Relaxed structures from a DFT study of these cases:
- a 2-atom Ru cluster on α-cristobalite SiO2(101) with 4.9 Si-CH3 per nm²
- a single Ru adatom on α-cristobalite SiO2(101) with 4.9 Si-CH3 per nm²
- a 3-atom Ru cluster on α-cristobalite SiO2(101) with 4.9 Si-CH3 per nm²
- a 4-atom Ru cluster on α-cristobalite SiO2(101) with 4.9 Si-CH3 per nm²
- a 5-atom Ru cluster on α-cristobalite SiO2(101) with 4.9 Si-CH3 per nm²
- a 6-atom Ru cluster on α-cristobalite SiO2(101) with 4.9 Si-CH3 per nm²

They can include metastable forms and reference structures, such as a clean host or a free molecule. Learned potentials proposed many of the starting structures, and made any amorphous part.

A slab (C8H32O56Ru6Si32, net moment 4 μB), relaxed in r2SCAN+rVV10 with the first 40 atoms held:
134
Lattice="12.8567 0 0 -2.0524 12.6918 0 0 0 27.8" pbc="T T F"
H 7.08 2.814 2
H 3.353 5.987 2
H -0.375 9.16 2
H 8.755 12.333 2
H 1.73 0.184 2.474
H 10.859 3.357 2.474
H 7.132 6.53 2.474
H 3.405 9.703 2.474
O 5.86 1.102 3.332
O 2.133 4.275 3.332
O 11.262 7.448 3.332
O 7.535 10.621 3.332
Si 6.589 2.542 3.355
Si 2.862 5.715 3.355
Si -0.866 8.888 3.355
Si 8.264 12.061 3.355
Si 2.254 0.294 3.843
O 9.266 0.518 3.774
Si 11.383 3.467 3.843
O 5.539 3.691 3.774
Si 7.656 6.64 3.843
O 1.812 6.864 3.774
Si 3.929 9.813 3.843
O 10.942 10.037 3.774
O 0 2.816 3.898
O 9.129 5.989 3.898
O 5.402 9.162 3.898
O 1.675 12.335 3.898
Si 5.232 0.017 4.345
O 2.383 1.84 4.29
Si 1.505 3.19 4.345
O 11.512 5.013 4.29
Si 10.634 6.363 4.345
O 7.785 8.186 4.29
Si 6.907 9.536 4.345
O 4.058 11.359 4.29
O 7.806 2.577 4.414
O 4.078 5.75 4.414
O 0.351 8.923 4.414
O 9.48 12.096 4.414
Si 9.102 1.719 4.842
Si 5.376 4.893 4.843
Si 1.649 8.068 4.836
O 10.407 2.672 4.864
O 6.68 5.848 4.864
O 2.954 9.018 4.864
Si 10.776 11.236 4.852
O -0.774 12.188 4.866
O 5.294 0.678 5.822
O 1.524 3.795 5.848
O 10.698 6.973 5.84
O 6.92 10.162 5.83
O 8.896 1.115 6.321
O 5.171 4.302 6.325
O 1.431 7.473 6.314
O 10.584 10.651 6.355
O 2.002 11.596 7.233
Si 4.764 0.357 7.309
Si 10.175 6.693 7.337
Si 6.447 9.9 7.346
O 0.292 2.066 7.389
Si 1.02 3.506 7.355
O 9.421 5.273 7.38
O 5.775 8.443 7.462
O 3.599 6.963 7.738
O 9.131 7.863 7.728
O 11.009 0.584 7.823
Si 9.547 1.266 7.79
O 3.697 1.47 7.788
O 7.298 3.766 7.807
Si 5.826 4.429 7.796
O -0.025 4.652 7.816
Si 2.122 7.609 7.765
O -0.123 10.151 7.833
Si -1.601 10.785 7.819
O 5.394 11.029 7.799
O 9.708 2.817 8.215
O 2.265 9.16 8.211
O 5.968 5.972 8.264
O 7.744 10.021 8.312
Si 1.394 10.522 8.283
O -1.521 12.313 8.316
O 5.965 0.38 8.393
Si 12.481 0.976 8.392
O 2.255 3.551 8.4
Si 8.781 4.143 8.353
O 11.396 6.743 8.403
Si 5.053 7.312 8.378
O 8.574 0.523 8.839
O 4.869 3.639 8.824
O 1.182 6.817 8.802
Si 8.934 9.049 8.807
Si 3.555 2.689 8.862
Si -0.147 5.894 8.86
O 10.34 9.916 8.878
Si 5.227 12.241 8.872
C 1.476 11.249 9.984
C 12.378 1.581 10.125
C 8.701 4.694 10.114
C 4.844 7.832 10.133
H 2.261 11.998 10.102
H 11.66 2.402 10.193
H 4.033 8.559 10.21
H 0.515 11.761 10.189
H 7.794 5.276 10.285
H 7.857 7.524 10.31
H 9.55 5.319 10.398
H 0.482 1.938 10.499
C 8.522 8.379 10.471
C 3.374 2.102 10.596
C -0.263 5.346 10.623
H 5.737 8.279 10.569
C 5.051 11.624 10.595
H 2.586 1.357 10.719
H 4.564 6.972 10.746
H 1.734 10.411 10.692
H 4.273 10.867 10.698
H 12.046 0.777 10.787
H 8.672 3.832 10.783
H 0.369 4.474 10.81
H 4.311 1.658 10.939
H 5.995 11.181 10.92
H 11.589 5.094 10.972
Ru 11.146 9.189 10.971
H 9.356 7.978 11.089
H 8.007 9.114 11.089
H 0.261 6.149 11.235
H 3.149 2.942 11.256
H 4.821 12.442 11.282
Ru 0.121 10.433 11.84
Ru -0.971 7.363 12.134
Ru 10.858 10.353 12.945
Ru 0.761 8.631 13.033
Ru -1.292 8.587 14.147

A slab (C8H32O56Ru6Si32, net moment 8 μB), relaxed in r2SCAN+rVV10 with the first 40 atoms held:
134
Lattice="12.8567 0 0 -2.0524 12.6918 0 0 0 27.8" pbc="T T F"
H 7.08 2.814 2
H 3.353 5.987 2
H -0.375 9.16 2
H 8.755 12.333 2
H 1.73 0.184 2.474
H 10.859 3.357 2.474
H 7.132 6.53 2.474
H 3.405 9.703 2.474
O 5.86 1.102 3.332
O 2.133 4.275 3.332
O 11.262 7.448 3.332
O 7.535 10.621 3.332
Si 6.589 2.542 3.355
Si 2.862 5.715 3.355
Si -0.866 8.888 3.355
Si 8.264 12.061 3.355
Si 2.254 0.294 3.843
O 9.266 0.518 3.774
Si 11.383 3.467 3.843
O 5.539 3.691 3.774
Si 7.656 6.64 3.843
O 1.812 6.864 3.774
Si 3.929 9.813 3.843
O 10.942 10.037 3.774
O 0 2.816 3.898
O 9.129 5.989 3.898
O 5.402 9.162 3.898
O 1.675 12.335 3.898
Si 5.232 0.017 4.345
O 2.383 1.84 4.29
Si 1.505 3.19 4.345
O 11.512 5.013 4.29
Si 10.634 6.363 4.345
O 7.785 8.186 4.29
Si 6.907 9.536 4.345
O 4.058 11.359 4.29
O 7.806 2.577 4.414
O 4.078 5.75 4.414
O 0.351 8.923 4.414
O 9.48 12.096 4.414
Si 9.103 1.717 4.836
Si 5.379 4.897 4.85
Si 1.646 8.066 4.838
Si 10.776 11.238 4.842
O 10.406 2.672 4.866
O 6.684 5.846 4.865
O 2.954 9.015 4.866
O -0.774 12.191 4.864
O 5.293 0.63 5.837
O 1.538 3.799 5.846
O 10.686 6.968 5.849
O 6.936 10.168 5.838
O 8.88 1.081 6.296
O 1.409 7.455 6.307
O 10.552 10.636 6.317
O 5.204 4.354 6.365
Si 4.737 0.306 7.314
O 0.237 2.081 7.342
Si 0.996 3.504 7.337
O 5.743 8.375 7.296
Si 6.432 9.845 7.337
O 1.939 11.571 7.306
O 9.443 5.256 7.381
Si 10.181 6.693 7.359
O 3.66 1.447 7.706
O 3.552 6.953 7.749
O 11.001 0.528 7.796
Si 9.539 1.211 7.76
O -0.02 4.664 7.8
Si 2.073 7.603 7.767
O 9.135 7.839 7.795
O -0.187 10.084 7.789
Si -1.647 10.773 7.784
O 5.363 10.953 7.837
O 7.308 3.833 7.909
Si 5.824 4.443 7.854
O 9.71 2.768 8.161
O 2.23 9.149 8.206
O -1.479 12.326 8.217
Si 12.479 0.948 8.331
Si 5 7.374 8.334
Si 1.299 10.474 8.316
O 5.933 0.337 8.401
O 2.223 3.507 8.402
Si 8.842 4.12 8.361
O 5.858 5.974 8.425
O 11.388 6.715 8.437
O 7.649 9.885 8.398
O 8.56 0.476 8.802
Si 3.506 2.616 8.812
O 4.863 3.536 8.803
O 1.143 6.839 8.828
O 10.253 10.026 8.84
Si -0.153 5.869 8.888
Si 8.959 9.044 8.877
Si 5.204 12.203 8.877
H 4.015 8.885 9.877
C 4.896 8.24 9.967
C 12.38 1.533 10.079
C 8.938 4.574 10.148
H 5.758 8.889 10.129
C 1.217 11.042 10.065
H 11.491 2.155 10.209
H 0.465 11.825 10.175
H 0.386 2.131 10.377
H 8.261 5.445 10.351
H 2.167 11.431 10.432
C 3.399 1.916 10.514
H 9.943 4.837 10.477
C -0.238 5.262 10.623
C 8.77 8.443 10.599
C 5.041 11.717 10.642
H 4.153 1.138 10.657
H 2.423 1.453 10.681
H 8.625 3.648 10.697
H 7.915 7.77 10.74
H 0.925 10.206 10.706
H 12.296 0.687 10.764
H 11.975 4.393 10.755
H 4.241 11.003 10.833
H 0.773 4.981 10.936
Ru 5.564 6.128 10.944
H 9.667 7.899 10.905
H 4.64 7.751 10.981
H 5.974 11.279 11.003
Ru 5.044 3.717 11.149
H 4.847 12.617 11.234
H -0.582 6.05 11.296
H 8.646 9.284 11.286
H 3.437 2.632 11.401
Ru 7.2 4.59 11.878
Ru 3.792 5.369 12.575
Ru 5.999 6.21 13.304
Ru 5.523 3.838 13.491

A slab (C8H32O56Ru6Si32, net moment 4 μB), relaxed in r2SCAN+rVV10 with the first 40 atoms held:
134
Lattice="12.8567 0 0 -2.0524 12.6918 0 0 0 27.8" pbc="T T F"
H 7.08 2.814 2
H 3.353 5.987 2
H -0.375 9.16 2
H 8.755 12.333 2
H 1.73 0.184 2.474
H 10.859 3.357 2.474
H 7.132 6.53 2.474
H 3.405 9.703 2.474
O 5.86 1.102 3.332
O 2.133 4.275 3.332
O 11.262 7.448 3.332
O 7.535 10.621 3.332
Si 6.589 2.542 3.355
Si 2.862 5.715 3.355
Si -0.866 8.888 3.355
Si 8.264 12.061 3.355
Si 2.254 0.294 3.843
O 9.266 0.518 3.774
Si 11.383 3.467 3.843
O 5.539 3.691 3.774
Si 7.656 6.64 3.843
O 1.812 6.864 3.774
Si 3.929 9.813 3.843
O 10.942 10.037 3.774
O 0 2.816 3.898
O 9.129 5.989 3.898
O 5.402 9.162 3.898
O 1.675 12.335 3.898
Si 5.232 0.017 4.345
O 2.383 1.84 4.29
Si 1.505 3.19 4.345
O 11.512 5.013 4.29
Si 10.634 6.363 4.345
O 7.785 8.186 4.29
Si 6.907 9.536 4.345
O 4.058 11.359 4.29
O 7.806 2.577 4.414
O 4.078 5.75 4.414
O 0.351 8.923 4.414
O 9.48 12.096 4.414
Si 9.102 1.719 4.844
Si 5.376 4.893 4.844
Si 1.649 8.068 4.838
O 10.408 2.672 4.866
O 6.681 5.848 4.866
O 2.955 9.019 4.866
Si 10.777 11.236 4.853
O -0.774 12.189 4.869
O 5.294 0.681 5.821
O 1.527 3.797 5.848
O 10.699 6.975 5.84
O 6.921 10.163 5.831
O 8.894 1.113 6.321
O 5.171 4.3 6.327
O 1.43 7.472 6.315
O 10.583 10.649 6.356
O 2.003 11.596 7.229
Si 4.762 0.359 7.309
Si 10.171 6.692 7.335
Si 6.446 9.901 7.347
O 0.29 2.065 7.386
Si 1.017 3.507 7.354
O 9.416 5.272 7.371
O 5.772 8.444 7.46
O 3.596 6.96 7.743
O 9.127 7.863 7.728
O 11.008 0.581 7.823
Si 9.546 1.265 7.791
O 3.694 1.47 7.789
O 7.296 3.763 7.814
Si 5.824 4.429 7.799
O -0.031 4.653 7.81
Si 2.119 7.609 7.768
O -0.123 10.151 7.835
Si -1.601 10.785 7.82
O 5.393 11.031 7.799
O 9.71 2.818 8.213
O 2.263 9.16 8.215
O 5.968 5.972 8.267
O 7.741 10.02 8.316
Si 1.394 10.524 8.283
O -1.52 12.314 8.315
O 5.963 0.383 8.394
Si 12.48 0.975 8.39
O 2.249 3.552 8.402
Si 8.782 4.144 8.352
O 11.389 6.74 8.406
Si 5.052 7.313 8.38
O 8.573 0.525 8.842
O 4.865 3.641 8.827
O 1.176 6.816 8.803
Si 8.933 9.048 8.81
Si 3.551 2.69 8.864
Si -0.151 5.891 8.859
O 10.339 9.916 8.88
Si 5.225 12.243 8.874
C 1.482 11.264 9.979
C 12.376 1.578 10.125
C 8.714 4.701 10.111
C 4.845 7.838 10.134
H 2.265 12.016 10.086
H 11.652 2.393 10.197
H 4.031 8.563 10.211
H 0.522 11.775 10.188
H 7.798 5.266 10.295
H 7.858 7.523 10.316
H 9.554 5.344 10.38
H 0.478 1.942 10.498
C 8.526 8.375 10.473
C 3.369 2.105 10.598
C -0.26 5.33 10.619
H 5.737 8.289 10.567
C 5.048 11.626 10.597
H 2.581 1.362 10.725
H 1.753 10.433 10.697
H 4.272 10.868 10.702
H 12.053 0.769 10.787
H 8.712 3.842 10.786
H 0.363 4.446 10.787
H 4.569 6.98 10.751
H 4.306 1.663 10.944
H 5.993 11.184 10.921
H 11.596 5.084 10.982
Ru 11.168 9.193 10.956
H 9.363 7.972 11.084
H 8.019 9.11 11.098
H 0.294 6.112 11.236
H 3.146 2.948 11.256
H 4.819 12.444 11.283
Ru 0.147 10.435 11.827
Ru -0.927 7.354 12.084
Ru 10.89 10.331 12.941
Ru 0.799 8.616 12.995
Ru -1.24 8.552 14.12

A slab (C8H32O56Ru6Si32, net moment 6 μB), relaxed in PBEsol with the first 40 atoms held:
134
Lattice="12.8567 0 0 -2.0524 12.6918 0 0 0 27.8" pbc="T T F"
H 7.08 2.814 2
H 3.353 5.987 2
H -0.375 9.16 2
H 8.755 12.333 2
H 1.73 0.184 2.474
H 10.859 3.357 2.474
H 7.132 6.53 2.474
H 3.405 9.703 2.474
O 5.86 1.102 3.332
O 2.133 4.275 3.332
O 11.262 7.448 3.332
O 7.535 10.621 3.332
Si 6.589 2.542 3.355
Si 2.862 5.715 3.355
Si -0.866 8.888 3.355
Si 8.264 12.061 3.355
Si 2.254 0.294 3.843
O 9.266 0.518 3.774
Si 11.383 3.467 3.843
O 5.539 3.691 3.774
Si 7.656 6.64 3.843
O 1.812 6.864 3.774
Si 3.929 9.813 3.843
O 10.942 10.037 3.774
O 0 2.816 3.898
O 9.129 5.989 3.898
O 5.402 9.162 3.898
O 1.675 12.335 3.898
Si 5.232 0.017 4.345
O 2.383 1.84 4.29
Si 1.505 3.19 4.345
O 11.512 5.013 4.29
Si 10.634 6.363 4.345
O 7.785 8.186 4.29
Si 6.907 9.536 4.345
O 4.058 11.359 4.29
O 7.806 2.577 4.414
O 4.078 5.75 4.414
O 0.351 8.923 4.414
O 9.48 12.096 4.414
Si 9.106 1.717 4.848
O 10.412 2.675 4.884
Si 5.383 4.898 4.86
O 6.692 5.848 4.882
Si 1.649 8.065 4.852
O 2.96 9.017 4.883
Si 10.779 11.237 4.856
O -0.768 12.193 4.881
O 6.939 10.166 5.847
O 5.28 0.625 5.851
O 1.542 3.787 5.861
O 10.679 6.955 5.863
O 8.876 1.086 6.318
O 1.414 7.461 6.333
O 10.554 10.64 6.342
O 5.207 4.369 6.39
Si 4.738 0.307 7.344
O 5.748 8.36 7.314
O 0.246 2.068 7.385
Si 1.006 3.496 7.365
Si 10.191 6.692 7.388
Si 6.433 9.837 7.353
O 1.938 11.567 7.355
O 9.466 5.244 7.451
O 11.01 0.507 7.811
Si 9.546 1.199 7.787
O 3.661 1.451 7.751
O -0.018 4.663 7.82
O 3.562 6.943 7.788
Si 2.082 7.604 7.802
O 9.129 7.834 7.819
O -0.185 10.068 7.827
Si -1.646 10.769 7.82
O 5.353 10.945 7.849
O 7.32 3.824 7.929
Si 5.841 4.456 7.88
O 9.728 2.753 8.22
O 2.244 9.148 8.267
O -1.466 12.318 8.28
O 5.946 0.35 8.427
Si 12.479 0.941 8.383
O 2.227 3.514 8.446
Si 8.849 4.105 8.423
Si 5.003 7.388 8.391
O 7.648 9.892 8.427
Si 1.296 10.472 8.377
O 5.89 5.987 8.474
O 11.409 6.743 8.461
O 8.576 0.456 8.842
O 4.882 3.534 8.832
Si 3.509 2.616 8.876
Si -0.146 5.866 8.92
O 1.161 6.831 8.874
Si 8.953 9.035 8.915
O 10.255 10.017 8.885
Si 5.207 12.189 8.906
C 4.911 8.259 10.021
H 3.96 8.821 9.964
C 12.347 1.516 10.133
H 5.728 8.989 10.129
C 1.205 11.029 10.132
H 11.492 2.204 10.229
C 8.901 4.507 10.231
H 0.474 11.845 10.238
H 8.252 5.424 10.421
H 0.389 2.051 10.475
H 2.175 11.378 10.517
H 4.015 0.995 10.647
C 3.425 1.922 10.588
H 9.917 4.711 10.603
C 8.746 8.435 10.639
H 8.524 3.563 10.733
C -0.257 5.261 10.658
C 5.032 11.699 10.673
H 12.173 0.662 10.804
H 2.375 1.662 10.811
H 11.935 4.394 10.781
H 7.874 7.762 10.773
H 0.871 10.189 10.762
Ru 5.545 6.164 10.883
H 4.222 10.979 10.852
H 0.755 4.961 10.982
H 9.646 7.884 10.958
H 5.969 11.253 11.04
Ru 4.914 3.749 11.082
H 4.75 7.778 11.094
H -0.596 6.063 11.332
H 8.618 9.286 11.327
H 4.835 12.604 11.272
H 3.655 2.525 11.583
Ru 7.141 4.585 11.844
Ru 3.858 5.401 12.5
Ru 6.032 6.183 13.246
Ru 5.507 3.802 13.399

A slab (C8H32O56Ru6Si32, net moment 6 μB), relaxed in rev-vdW-DF2 with the first 40 atoms held:
134
Lattice="12.8567 0 0 -2.0524 12.6918 0 0 0 27.8" pbc="T T F"
H 7.08 2.814 2
H 3.353 5.987 2
H -0.375 9.16 2
H 8.755 12.333 2
H 1.73 0.184 2.474
H 10.859 3.357 2.474
H 7.132 6.53 2.474
H 3.405 9.703 2.474
O 5.86 1.102 3.332
O 2.133 4.275 3.332
O 11.262 7.448 3.332
O 7.535 10.621 3.332
Si 6.589 2.542 3.355
Si 2.862 5.715 3.355
Si -0.866 8.888 3.355
Si 8.264 12.061 3.355
Si 2.254 0.294 3.843
O 9.266 0.518 3.774
Si 11.383 3.467 3.843
O 5.539 3.691 3.774
Si 7.656 6.64 3.843
O 1.812 6.864 3.774
Si 3.929 9.813 3.843
O 10.942 10.037 3.774
O 0 2.816 3.898
O 9.129 5.989 3.898
O 5.402 9.162 3.898
O 1.675 12.335 3.898
Si 5.232 0.017 4.345
O 2.383 1.84 4.29
Si 1.505 3.19 4.345
O 11.512 5.013 4.29
Si 10.634 6.363 4.345
O 7.785 8.186 4.29
Si 6.907 9.536 4.345
O 4.058 11.359 4.29
O 7.806 2.577 4.414
O 4.078 5.75 4.414
O 0.351 8.923 4.414
O 9.48 12.096 4.414
Si 9.104 1.713 4.854
O 10.414 2.673 4.893
Si 5.381 4.894 4.869
O 6.693 5.847 4.892
Si 1.648 8.062 4.856
O 2.961 9.017 4.892
Si 10.777 11.234 4.86
O -0.767 12.191 4.891
O 5.294 0.631 5.85
O 6.935 10.176 5.849
O 1.541 3.802 5.86
O 10.685 6.972 5.861
O 8.861 1.068 6.319
O 1.41 7.432 6.33
O 10.537 10.621 6.34
O 5.194 4.347 6.394
Si 4.731 0.316 7.337
O 5.738 8.363 7.312
O 0.239 2.067 7.369
Si 0.989 3.505 7.36
O 9.435 5.243 7.402
Si 10.168 6.694 7.378
Si 6.42 9.848 7.356
O 1.937 11.569 7.352
O 3.637 1.461 7.712
O 11.01 0.483 7.797
Si 9.548 1.189 7.783
O -0.048 4.665 7.816
O 3.562 6.905 7.797
Si 2.084 7.58 7.798
O 9.1 7.836 7.81
O -0.181 10.04 7.798
Si -1.641 10.751 7.812
O 7.312 3.783 7.935
Si 5.833 4.43 7.887
O 5.331 10.954 7.856
O 9.746 2.751 8.194
O 2.265 9.136 8.232
O -1.449 12.307 8.259
O 5.927 0.371 8.44
Si 12.483 0.926 8.365
Si 8.851 4.098 8.396
Si 5.012 7.365 8.383
O 7.634 9.904 8.438
Si 1.301 10.45 8.357
O 2.206 3.524 8.454
O 5.906 5.969 8.47
O 11.369 6.731 8.48
O 8.573 0.464 8.852
Si 3.489 2.609 8.858
O 4.864 3.527 8.853
Si -0.169 5.865 8.928
O 1.141 6.836 8.878
Si 8.943 9.038 8.917
O 10.258 10.009 8.888
Si 5.192 12.204 8.917
H 3.991 8.871 9.912
C 4.904 8.259 10.012
C 12.34 1.492 10.125
C 1.18 10.965 10.131
H 11.469 2.156 10.231
C 8.93 4.539 10.199
H 5.75 8.944 10.153
H 0.419 11.748 10.257
H 8.242 5.41 10.398
C 3.387 1.847 10.547
H 0.365 2.045 10.476
H 9.938 4.81 10.537
H 2.129 11.335 10.54
H 4.079 0.996 10.621
C 8.75 8.427 10.645
H 2.369 1.458 10.709
H 8.622 3.603 10.742
C -0.252 5.25 10.671
H 0.871 10.093 10.729
C 5.024 11.723 10.693
H 12.186 0.627 10.788
H 11.949 4.381 10.805
H 7.893 7.741 10.778
H 4.213 11.011 10.889
H 0.767 4.958 10.978
Ru 5.528 6.139 10.97
H 9.66 7.891 10.956
H 4.671 7.783 11.052
H 5.962 11.278 11.057
Ru 4.941 3.716 11.17
H 8.609 9.271 11.337
H 4.836 12.636 11.282
H -0.585 6.049 11.351
H 3.501 2.489 11.5
Ru 7.156 4.567 11.948
Ru 3.83 5.365 12.593
Ru 6.028 6.184 13.342
Ru 5.508 3.772 13.509
